Relaxed structures: P21/m ZrS3(001) on R-3m Bi2Te2S(0001)

4 cells of ZrS3(001) on 5 of Bi2Te2S(0001), with [010] along [10-10]; the film is strained by +3.5% and +1.4% in the plane and −1.2% along its normal. The learned potential PET-MAD placed the film on the substrate, for up to three pairs of terminations. DFT then relaxed up to 6 Å on each side of the interface, with the rest of the substrate held and the rest of the film rigid, and the same atoms of each slab alone.

The interface (30 Bi, 87 S, 30 Te and 24 Zr atoms), relaxed in r2SCAN+rVV10:
171
Lattice="0 7.3771 0 -10.648 -3.6886 0 0 0 67.2" pbc="T T F"
Te -10.642 -3.686 6.526
Te -8.512 0.003 6.526
Te -4.253 0.003 6.526
Te -6.383 3.692 6.526
Te -2.124 3.692 6.526
Bi -8.513 -2.454 8.298
Bi -10.643 1.235 8.298
Bi -6.384 1.235 8.298
Bi -2.124 1.235 8.298
Bi -4.254 4.924 8.298
S -10.643 -1.227 10.041
S -6.384 -1.227 10.041
S -8.514 2.462 10.041
S -4.254 2.462 10.041
S -2.125 6.15 10.041
Bi -8.518 0 11.765
Bi -4.259 0 11.765
Bi 0 0 11.765
Bi -6.389 3.689 11.765
Bi -2.13 3.689 11.765
Te -8.518 -2.459 13.542
Te -6.389 1.229 13.542
Te -2.13 1.23 13.542
Te -4.259 4.918 13.542
Te 0 4.918 13.542
Te -6.389 -1.23 16.721
Te -8.518 2.459 16.721
Te -4.259 2.459 16.721
Te 0 2.459 16.721
Te -2.13 6.148 16.721
Bi -8.518 0 18.498
Bi -4.259 0 18.498
Bi 0 0 18.498
Bi -6.389 3.689 18.498
Bi -2.13 3.689 18.498
S -8.518 -2.459 20.228
S -6.389 1.229 20.228
S -2.13 1.23 20.228
S -4.259 4.918 20.228
S 0 4.918 20.228
Bi -6.389 -1.23 21.959
Bi -8.518 2.459 21.959
Bi -4.259 2.459 21.959
Bi 0 2.459 21.959
Bi -2.13 6.148 21.959
Te -8.518 0 23.736
Te -4.259 0 23.736
Te 0 0 23.736
Te -6.389 3.689 23.736
Te -2.13 3.689 23.736
Te -8.518 -2.459 26.915
Te -6.389 1.229 26.915
Te -2.13 1.23 26.915
Te -4.259 4.918 26.915
Te 0 4.918 26.915
Bi -6.389 -1.23 28.692
Bi -8.518 2.459 28.692
Bi -4.259 2.459 28.692
Bi 0 2.459 28.692
Bi -2.13 6.148 28.692
S -8.511 -0.002 30.425
S -4.267 -0.003 30.427
S -0.003 -0.001 30.419
S -6.389 3.684 30.427
S -2.129 3.688 30.419
Bi -8.524 -2.474 32.152
Bi -6.393 1.228 32.169
Bi -2.136 1.223 32.152
Bi -4.263 4.904 32.154
Bi -0.002 4.91 32.15
Te -6.392 -1.244 33.911
Te -8.533 2.451 33.935
Te -4.249 2.451 33.937
Te -0.001 2.451 33.913
Te -2.129 6.14 33.912
S -7.484 0.614 37.173
S -5.414 0.614 37.172
S -2.16 0.635 37.175
S -0.09 0.604 37.173
S -7.484 4.316 37.175
S -5.414 4.311 37.172
S -2.159 4.295 37.174
S -0.09 4.323 37.174
Zr -6.447 -1.224 38.732
Zr -6.449 2.464 38.724
Zr -1.115 2.465 38.728
Zr -1.133 6.153 38.729
S -9.11 -1.224 39.578
S -3.788 -1.224 39.578
S -9.111 2.465 39.578
S -3.786 2.465 39.578
S -6.448 0.623 40.578
S -1.124 0.621 40.578
S -6.448 4.306 40.578
S -1.124 4.309 40.578
Zr -9.111 -3.069 41.425
Zr -9.111 0.62 41.425
Zr -3.787 0.62 41.425
Zr -3.787 4.308 41.425
S -10.14 -1.212 42.985
S -8.072 -1.232 42.974
S -4.816 -1.212 42.985
S -10.14 2.477 42.985
S -8.072 2.457 42.974
S -4.816 2.477 42.985
S -2.748 2.457 42.974
S -2.748 6.145 42.974
S -8.698 0.624 46.016
S -6.631 0.61 45.993
S -3.374 0.624 46.016
S -1.306 0.61 45.993
S -8.698 4.312 46.016
S -6.631 4.299 45.993
S -3.374 4.312 46.016
S -1.306 4.299 45.993
Zr -7.656 -1.228 47.56
Zr -7.656 2.461 47.56
Zr -2.332 2.461 47.56
Zr -2.332 6.15 47.56
S -10.318 -1.224 48.416
S -4.994 -1.224 48.416
S -10.318 2.464 48.416
S -4.994 2.464 48.416
S -7.656 0.618 49.407
S -2.332 0.618 49.407
S -7.656 4.306 49.407
S -2.332 4.306 49.407
Zr -10.317 -3.069 50.265
Zr -10.317 0.62 50.265
Zr -4.993 0.62 50.265
Zr -4.993 4.308 50.265
S -9.279 -1.232 51.813
S -6.023 -1.212 51.825
S -3.955 -1.232 51.813
S -9.279 2.457 51.813
S -6.023 2.477 51.825
S -3.955 2.457 51.813
S -0.699 2.477 51.825
S -0.699 6.165 51.825
S -7.837 0.61 54.832
S -2.513 0.61 54.832
S -7.837 4.299 54.832
S -2.513 4.299 54.832
S -9.905 -3.065 54.856
S -9.905 0.624 54.856
S -4.581 0.624 54.856
S -4.581 4.312 54.856
Zr -8.863 -1.228 56.4
Zr -8.863 2.461 56.4
Zr -3.539 2.461 56.4
Zr -3.539 6.15 56.4
S -6.197 -1.23 57.267
S -6.197 2.458 57.267
S -0.873 2.458 57.267
S -0.873 6.147 57.267
S -8.86 0.616 58.239
S -3.536 0.616 58.239
S -8.86 4.305 58.239
S -3.536 4.305 58.239
Zr -6.198 0.616 59.111
Zr -0.874 0.616 59.111
Zr -6.198 4.304 59.111
Zr -0.874 4.304 59.111
S -10.492 -1.236 60.672
S -7.235 -1.224 60.665
S -5.168 -1.236 60.672
S -10.492 2.452 60.672
S -7.235 2.465 60.665
S -5.168 2.452 60.672
S -1.911 2.465 60.665
S -1.911 6.153 60.665

The strained slab of P21/m ZrS3(001) alone (72 S and 24 Zr atoms), relaxed in r2SCAN+rVV10:
96
Lattice="0 7.3771 0 -10.648 -3.6886 0 0 0 38.4" pbc="T T F"
S -7.486 0.626 7.458
S -5.417 0.623 7.455
S -2.162 0.627 7.458
S -0.093 0.624 7.455
S -7.486 4.315 7.458
S -5.417 4.312 7.455
S -2.162 4.315 7.458
S -0.093 4.312 7.455
Zr -6.45 -1.22 9.013
Zr -6.45 2.469 9.013
Zr -1.126 2.469 9.013
Zr -1.126 6.158 9.013
S -9.113 -1.219 9.866
S -3.789 -1.219 9.866
S -9.113 2.469 9.866
S -3.789 2.469 9.866
S -6.45 0.625 10.861
S -1.126 0.625 10.861
S -6.45 4.313 10.861
S -1.126 4.314 10.861
Zr -9.114 -3.064 11.713
Zr -9.114 0.624 11.713
Zr -3.79 0.624 11.713
Zr -3.79 4.313 11.713
S -10.143 -1.207 13.273
S -8.075 -1.227 13.261
S -4.819 -1.207 13.273
S -10.143 2.481 13.273
S -8.075 2.462 13.261
S -4.819 2.481 13.273
S -2.751 2.462 13.261
S -2.751 6.15 13.261
S -8.701 0.628 16.304
S -6.634 0.615 16.281
S -3.377 0.628 16.304
S -1.31 0.615 16.281
S -8.701 4.317 16.304
S -6.634 4.303 16.281
S -3.377 4.317 16.304
S -1.31 4.303 16.281
Zr -7.659 -1.223 17.848
Zr -7.659 2.466 17.848
Zr -2.335 2.466 17.848
Zr -2.335 6.154 17.848
S -10.321 -1.22 18.704
S -4.997 -1.22 18.704
S -10.321 2.469 18.704
S -4.997 2.469 18.704
S -7.659 0.622 19.695
S -2.335 0.622 19.695
S -7.659 4.311 19.695
S -2.335 4.311 19.695
Zr -10.32 -3.064 20.553
Zr -10.32 0.624 20.553
Zr -4.997 0.624 20.553
Zr -4.997 4.313 20.553
S -9.282 -1.227 22.101
S -6.026 -1.207 22.113
S -3.958 -1.227 22.101
S -9.282 2.462 22.101
S -6.026 2.481 22.113
S -3.958 2.462 22.101
S -0.702 2.481 22.113
S -0.702 6.17 22.113
S -9.908 -3.06 25.143
S -9.908 0.628 25.143
S -7.84 0.615 25.12
S -4.584 0.628 25.143
S -2.516 0.615 25.12
S -7.84 4.303 25.12
S -4.584 4.317 25.143
S -2.516 4.303 25.12
Zr -8.866 -1.223 26.688
Zr -3.542 -1.223 26.688
Zr -8.866 2.466 26.688
Zr -3.542 2.466 26.688
S -6.2 -1.226 27.555
S -6.2 2.463 27.555
S -0.876 2.463 27.555
S -0.876 6.152 27.555
S -8.863 -3.068 28.527
S -8.863 0.621 28.527
S -3.539 0.621 28.527
S -3.539 4.309 28.527
Zr -6.201 0.62 29.398
Zr -0.877 0.62 29.398
Zr -6.201 4.309 29.398
Zr -0.877 4.309 29.398
S -10.495 -1.232 30.96
S -7.239 -1.219 30.953
S -5.171 -1.232 30.96
S -10.495 2.457 30.96
S -7.239 2.469 30.953
S -5.171 2.457 30.96
S -1.915 2.469 30.953
S -1.915 6.158 30.953
